Relaxed crystal structures

RbNiO3 (P63/mmc), relaxed in r2SCAN+U:
{"group": "P6_3/mmc", "cell": {"a": 5.99, "c": 4.843}, "sites": [["Rb", "2d", "1/3", "2/3", 0.75], ["Ni", "2a", 0, 0, 0], ["O", "6h", 0.1338, 0.2676, 0.25]]}

CaNiO3 (C2/m), relaxed in r2SCAN+U:
{"group": "C2/m", "cell": {"a": 9.107, "b": 5.157, "c": 4.81, "beta": 103.6}, "sites": [["Ca", "4i", 0.3281, 0, 0.2762], ["Ni", "2a", 0, 0, 0], ["Ni", "2c", 0, 0, 0.5], ["O", "4i", 0.1601, 0, 0.8236], ["O", "8j", 0.0805, 0.2369, 0.2899]]}

NaLa2NiO6 (R-3), relaxed in r2SCAN+U:
{"group": "R-3", "cell": {"a": 5.704, "c": 12.946}, "sites": [["La", "6c", 0, 0, 0.2466], ["Ni", "3a", 0, 0, 0], ["Na", "3b", 0, 0, 0.5], ["O", "18f", 0.227, 0.2977, 0.0801]]}

SrNiO3 (Pm-3m), relaxed in r2SCAN+U:
{"group": "Pm-3m", "cell": {"a": 3.832}, "sites": [["Sr", "1b", 0.5, 0.5, 0.5], ["Ni", "1a", 0, 0, 0], ["O", "3d", 0.5, 0, 0]]}

CaNiO3 (P-1), relaxed in r2SCAN+U:
{"group": "P-1", "cell": {"a": 5.248, "b": 5.337, "c": 4.8, "alpha": 102.17, "beta": 101.97, "gamma": 58.38}, "sites": [["Ca", "2i", 0.3276, 0.326, 0.2788], ["Ni", "1a", 0, 0, 0], ["Ni", "1b", 0, 0, 0.5], ["O", "2i", 0.1261, 0.188, 0.8244], ["O", "2i", 0.8069, 0.3139, 0.2852], ["O", "2i", 0.3153, 0.8817, 0.296]]}

CaNiO3 (C2/c), no spin, relaxed in r2SCAN+U:
{"group": "C2/c", "cell": {"a": 5.245, "b": 8.913, "c": 4.801, "beta": 102.78}, "sites": [["Ca", "4e", 0, 0.3325, 0.75], ["Ni", "4a", 0, 0, 0], ["O", "4e", 0, 0.159, 0.25], ["O", "8f", 0.2394, 0.9202, 0.3117]]}

SrNiO3 (C2/m), relaxed in r2SCAN+U:
{"group": "C2/m", "cell": {"a": 9.395, "b": 5.375, "c": 4.782, "beta": 98.29}, "sites": [["Sr", "4i", 0.3329, 0, 0.258], ["Ni", "2a", 0, 0, 0], ["Ni", "2c", 0, 0, 0.5], ["O", "4i", 0.1534, 0, 0.7955], ["O", "8j", 0.0772, 0.23, 0.2737]]}
